Relaxed structures: amorphous Fe68Co20B12

A learned potential made each cell by melting and quenching, and DFT then relaxed it at 0 K.

A cell of the glass, with its volume free (12 B, 20 Co and 68 Fe atoms), relaxed in r2SCAN:
100
Lattice="10.3175 0 0 0 10.3175 0 0 0 10.3175" pbc="T T T"
Fe 2.054 4.875 0.124
B 2.552 9.132 0.226
Fe 1.517 2.263 0.378
B 4.671 0.752 0.488
B 9.864 3.156 0.492
B 6.618 3.761 0.467
Fe 4.675 4.817 0.455
Fe 9.478 7.824 0.502
Fe 0.779 10.109 0.613
Fe 6.537 10.169 0.597
Fe 3.296 6.985 0.875
Fe 7.738 1.966 1.038
Co 3.824 2.639 1.013
Fe 7.058 5.668 0.985
Fe 8.81 10.077 0.979
Co 7.158 8.028 1.213
Fe 4.464 9.068 1.366
Fe 2.81 0.598 1.84
Fe 8.52 4.039 1.795
Fe 1.084 6.362 1.779
Co 10.071 1.712 2.027
Fe 0.671 3.983 2.129
Co 1.85 8.634 2.097
Fe 5.538 1.163 2.22
Co 3.184 4.714 2.305
B 2.29 2.653 2.413
Fe 5.763 3.709 2.402
Fe 9.003 6.283 2.353
Fe 5.232 6.48 2.351
B 7.14 7.141 3.04
Co 8.757 8.547 2.98
Fe 8.079 0.493 3.241
Co 6.068 9.049 3.24
Fe 3.191 7.156 3.424
Fe 0.245 10.042 3.36
Co 4.008 2.497 3.517
B 1.744 5.524 3.531
Fe 7.844 2.778 3.647
Fe 7.046 5.15 3.753
Fe 0.505 7.336 3.838
Fe 3.916 9.948 3.88
Co 1.942 1.232 3.996
Fe 10.038 4.937 4.103
Fe 1.988 3.633 4.339
Fe 4.305 5.095 4.434
Fe 5.865 1.053 4.461
Co 9.989 2.161 4.622
Fe 8.392 6.844 4.731
Co 2.006 8.932 4.737
Fe 5.883 7.24 4.891
Fe 5.911 3.337 5.235
Fe 7.725 9.33 5.177
B 9.44 0.288 5.281
Fe 2.027 5.96 5.548
Fe 8.417 4.053 5.634
Fe 3.603 1.712 5.738
Fe 9.984 8.583 5.652
Fe 7.776 1.389 5.837
B 1.448 2.287 5.816
Fe 3.719 7.823 5.801
Fe 5.47 9.52 5.958
Fe 1.047 0.254 6.058
Co 10.061 6.299 6.226
Fe 0.401 4.039 6.342
Co 6.627 5.455 6.398
Fe 2.66 3.852 6.77
Fe 4.322 5.751 6.778
Fe 7.792 7.658 6.903
Fe 5.723 1.308 7.023
Fe 9.702 1.988 7.101
Fe 1.683 7.873 7.098
Co 3.372 10.03 7.105
Co 4.87 3.503 7.341
B 6.996 9.776 7.322
Fe 9.143 9.937 7.409
Fe 7.258 3.16 7.495
Fe 5.567 7.748 7.706
Co 8.939 5.05 7.844
Fe 1.804 1.774 7.855
B 3.962 1.592 7.995
Co 1.246 5.641 8.093
Fe 9.818 7.576 8.298
Fe 1.204 9.796 8.543
Co 7.622 1.035 8.698
Fe 6.038 4.918 8.824
Fe 5.312 10.074 8.847
Fe 0.467 3.571 8.875
Co 3.549 6.074 8.913
Fe 3.485 8.413 8.872
Fe 3.277 3.34 9.106
Fe 7.735 6.563 9.169
Fe 7.631 8.918 9.161
B 9.642 9.512 9.455
Co 9.799 1.406 9.609
Fe 8.245 3.605 9.562
Fe 3.132 0.639 9.65
Fe 5.669 2.265 9.653
Fe 1.376 7.459 9.797
Fe 5.479 7.306 10.094
Fe 9.865 5.48 10.241

A cell of the glass, with its volume free (12 B, 20 Co and 68 Fe atoms), relaxed in r2SCAN:
100
Lattice="10.3192 0 0 0 10.3192 0 0 0 10.3192" pbc="T T T"
Fe 3.288 3.928 0.268
Fe 1.607 1.673 0.355
Co 3.643 6.814 0.463
B 4.938 8.644 0.47
Co 8.608 2.893 0.601
Fe 6.052 7.006 0.924
Fe 5.821 2.932 0.982
Co 1.55 5.741 0.953
Fe 3.147 9.866 1.012
Fe 5.365 0.351 1.157
Fe 0.803 9.684 1.284
Fe 7.204 4.865 1.432
Co 7.586 0.956 1.52
Co 8.269 7.022 1.518
B 2.248 7.792 1.598
Co 8.902 9.367 1.832
Fe 9.823 4.405 1.865
Fe 9.946 1.475 2.019
Fe 4.518 5.096 2.021
Fe 3.754 2.212 2.053
Fe 1.676 3.485 2.062
Fe 0.212 7.316 2.33
Fe 6.535 9.06 2.461
Fe 4.424 7.935 2.577
B 3.782 0.262 2.857
Co 1.727 1.179 3.116
Fe 8.003 2.939 3.09
Fe 2.737 6.354 3.097
Fe 2.317 8.958 3.21
Fe 6.326 6.326 3.267
Fe 5.908 1.173 3.395
Fe 5.662 3.613 3.501
Fe 8.542 5.602 3.499
Co 0.8 5.306 3.666
Fe 8.416 0.391 3.81
Fe 8.135 8.093 3.82
Fe 0.103 9.317 3.872
Fe 0.148 2.785 4.04
Fe 3.029 3.98 4.033
B 1.362 7.409 4.282
B 5.869 7.975 4.36
Fe 4.591 9.582 4.395
Fe 3.728 1.72 4.481
Fe 4.685 5.572 4.942
Fe 9.828 7.057 5.01
Fe 3.332 7.717 5.135
Co 2.365 10.218 5.159
Fe 7.331 1.849 5.324
B 1.376 4.128 5.32
Fe 7.213 4.424 5.263
Co 6.721 9.639 5.339
Fe 9.673 4.724 5.437
B 5.305 0.871 5.54
Fe 0.084 0.537 5.803
Fe 7.424 6.826 5.849
Fe 1.73 2.235 5.884
Fe 5.202 3.007 5.86
Fe 1.849 6.05 5.929
Fe 8.845 9.117 6.109
Fe 1 8.439 6.194
Co 9.331 2.64 6.33
Co 5.33 7.621 6.332
Fe 3.271 4.181 6.598
B 10.292 6.125 6.794
Fe 4.299 9.621 6.778
B 3.844 6.311 6.856
B 1.861 0.002 7.057
Fe 3.594 1.474 7.165
Fe 5.993 1.035 7.415
Fe 7.186 3.087 7.404
Co 0.777 4.186 7.416
Co 5.739 5.274 7.369
Fe 8.461 0.736 7.548
Fe 8.555 5.062 7.524
Co 9.073 7.406 7.694
Co 6.796 9.024 7.739
Fe 2.786 7.987 7.755
Co 0.646 1.551 8.038
Fe 0.296 9.407 8.247
Fe 4.965 3.299 8.479
Co 2.451 2.892 8.58
Fe 0.767 6.399 8.608
B 8.578 9.22 8.616
Co 9.216 2.876 8.739
Fe 3.051 5.509 8.69
Fe 5.023 7.446 8.699
Fe 2.405 0.01 9.014
Fe 7.284 6.718 9.065
Fe 4.911 9.94 9.112
Co 7.223 4.117 9.437
Fe 6.926 1.503 9.55
B 3.483 8.576 9.654
Fe 4.06 1.655 9.918
Fe 0.739 3.939 9.884
Fe 5.308 5.213 9.917
Fe 9.406 0.496 9.953
Fe 9.189 5.545 10.033
Fe 1.558 8.036 10.026
Fe 9.496 8.121 10.119
Fe 7.107 9.146 10.242

A cell of the glass, with its volume free (12 B, 20 Co and 68 Fe atoms), relaxed in r2SCAN:
100
Lattice="10.3383 0 0 0 10.3383 0 0 0 10.3383" pbc="T T T"
Fe 9.152 9.675 0.151
Fe 3.315 4.967 0.287
Fe 5.315 6.602 0.329
Fe 5.572 3.795 0.537
B 9.465 6.092 0.717
Fe 7.144 0.801 0.83
Co 4.525 0.98 0.819
Fe 2.799 7.487 0.949
Fe 7.903 7.588 0.939
Fe 0.198 7.857 0.943
Fe 5.709 8.942 1.166
Fe 1.097 9.972 1.275
Fe 7.633 5.314 1.464
Fe 1.151 5.859 1.462
Fe 3.438 2.944 1.62
B 2.616 0.987 1.697
Co 1.02 2.154 1.76
Fe 7.907 2.962 1.861
B 1.781 4.054 1.884
Fe 9.969 4.138 1.906
Co 9.411 0.854 2.029
B 6.303 7.062 2.116
Fe 3.382 9.451 2.182
B 5.72 0.381 2.362
Co 5.74 2.412 2.476
Fe 5.562 4.982 2.556
B 9.935 9.073 2.554
Fe 7.796 9.179 2.627
Co 9.44 6.707 2.754
Fe 3.079 5.371 2.969
Fe 4.45 7.356 3.089
Fe 1.489 8.002 3.227
Fe 3.814 1.112 3.32
Co 7.45 1.107 3.466
Co 1.453 0.56 3.573
Co 5.481 9.343 3.709
Co 1.725 3.143 3.817
Co 8.25 4.743 3.783
Fe 9.594 2.612 3.898
Fe 4.228 3.33 4.009
Fe 7.179 6.937 4.021
Fe 0.869 5.589 4.067
Fe 9.524 0.134 4.204
Co 9.471 8.232 4.585
Co 6.572 3.423 4.664
Fe 5.012 5.505 4.774
Fe 3.413 9.521 4.947
Fe 5.6 1.294 4.953
Fe 2.927 7.046 5.032
Fe 7.341 9.41 5.024
Fe 9.28 6.113 5.435
B 0.855 7.392 5.38
Fe 2.725 1.727 5.474
Fe 2.78 4.527 5.478
Fe 1.112 9.523 5.629
Fe 5.494 7.707 5.699
Fe 8.023 1.495 5.801
B 5.317 9.768 5.756
Fe 0.342 1.492 5.912
Co 8.463 3.798 6.029
Fe 0.456 3.889 6.024
Co 4.732 3.514 6.445
Fe 6.742 5.393 6.541
Fe 9.144 9.909 6.506
Fe 1.324 5.924 6.823
Co 4.114 6.061 6.882
Fe 7.831 7.604 6.95
Fe 4.65 1.052 7.099
Fe 10.212 7.919 7.199
Fe 2.232 8.106 7.218
B 3.198 2.515 7.307
Fe 6.713 9.9 7.256
Co 6.625 2.565 7.401
Fe 4.411 8.96 7.483
Co 2.49 0.297 7.593
Fe 9.283 5.474 7.696
Fe 1.327 2.366 7.979
Fe 9.326 2.746 7.974
B 7.69 4.195 8.089
Fe 2.751 4.445 8.118
Co 5.723 7.237 8.216
Fe 0.181 0.197 8.321
B 0.595 4.334 8.257
B 8.685 9.166 8.326
Fe 5.329 4.7 8.614
Co 8.149 0.759 8.741
Fe 3.444 6.82 8.965
Fe 5.698 0.675 9.215
Fe 4.015 2.656 9.205
Fe 7.368 5.894 9.336
Fe 9.268 7.428 9.277
Fe 1.068 6.151 9.382
Fe 1.483 8.758 9.411
Co 6.977 8.774 9.436
Fe 7.321 2.877 9.689
Fe 9.355 4.436 9.851
Fe 3.953 9.186 9.861
Fe 2.293 0.992 9.967
Fe 1.395 3.537 10.156
Fe 9.738 1.859 10.274

A cell of the glass, with its volume free (12 B, 20 Co and 68 Fe atoms), relaxed in r2SCAN:
100
Lattice="10.329 0 0 0 10.329 0 0 0 10.329" pbc="T T T"
Fe 3.497 1.635 0.08
Fe 1.511 5.929 0.059
Fe 7.683 7.162 0.243
B 1.523 0.83 0.29
Fe 8.877 9.302 0.322
Fe 4.238 5.356 0.455
Fe 6.799 4.868 0.565
Fe 2.82 9.553 0.599
Fe 0.738 8.09 0.949
Fe 9.492 5.902 0.985
Fe 7.689 1.077 1.082
Fe 5.46 2.776 1.155
Co 1.166 2.512 1.33
B 0.734 4.513 1.262
Fe 9.137 3.599 1.371
Fe 5.581 7.025 1.366
Co 2.873 7.284 1.378
Fe 5.103 0.109 1.455
Fe 0.235 0.088 1.759
B 2.372 0.822 1.86
Co 2.609 4.925 2.15
Fe 6.936 8.877 2.086
Fe 3.361 2.707 2.556
Co 5.29 4.786 2.643
Fe 7.577 6.071 2.605
Fe 9.331 8.114 2.588
B 8.619 10.14 2.552
Fe 7.178 3.357 2.72
B 4.066 6.342 2.731
Co 4.318 8.497 2.709
Fe 0.725 6.315 2.802
Fe 9.248 1.86 3.026
Co 1.77 9.088 2.962
Fe 6.785 0.902 3.319
Co 3.93 0.417 3.442
Fe 1.012 3.706 3.359
Co 1.572 1.312 3.645
Fe 9.04 4.458 3.824
B 5.69 9.412 3.882
Co 5.177 2.63 3.981
Co 2.656 7.157 3.988
Fe 5.61 7.023 4.164
Fe 7.806 9.09 4.227
Fe 10.079 10.197 4.288
Fe 3.637 4.943 4.455
Fe 8.506 6.744 4.735
Fe 6.535 4.882 4.804
Co 0.284 7.849 4.816
Fe 10.075 2.56 5.169
Fe 7.444 2.779 5.18
Co 2.36 3.181 5.297
Fe 0.776 5.396 5.256
Fe 4.098 8.932 5.326
Co 1.874 9.569 5.385
Fe 5.814 0.556 5.478
Fe 3.484 1.126 5.57
B 1.321 1.263 5.615
Fe 8.437 0.847 5.834
Co 6.399 8.505 5.907
Co 5.056 3.029 6.213
Fe 8.932 4.651 6.304
Fe 2.559 7.051 6.315
Fe 8.922 8.936 6.334
B 2.529 4.956 6.484
Fe 4.735 5.304 6.652
Fe 7.004 6.42 6.714
Co 9.453 6.792 6.979
B 7.2 10.031 6.953
B 2.183 1.613 7.096
Fe 0.841 3.437 7.092
Fe 0.201 0.528 7.244
Co 0.863 8.408 7.249
Fe 4.709 7.614 7.336
Fe 6.856 4.121 7.417
Fe 6.654 1.739 7.462
Fe 8.989 2.566 7.649
Fe 3.131 3.467 7.797
Fe 1.04 5.688 7.899
Fe 2.846 9.753 7.863
Fe 4.201 1.391 7.961
Fe 5.515 9.73 7.957
Fe 7.602 8.179 8.312
B 9.547 9.055 8.297
Co 3.396 5.71 8.536
Fe 8.222 0.338 8.668
Fe 8.379 5.375 8.81
Fe 1.431 1.935 8.928
Fe 5.847 6.16 8.976
Fe 5.148 3.565 9.057
Fe 2.183 7.734 9.075
Fe 9.949 7.28 9.294
Fe 0.007 4.028 9.472
Co 0.685 9.732 9.469
B 4.358 10.195 9.643
Fe 5.949 1.205 9.706
Fe 7.647 2.917 9.666
Fe 4.401 8.065 9.821
Fe 2.562 3.816 10.145
Co 6.431 9.226 10.139
Fe 9.754 1.558 10.179
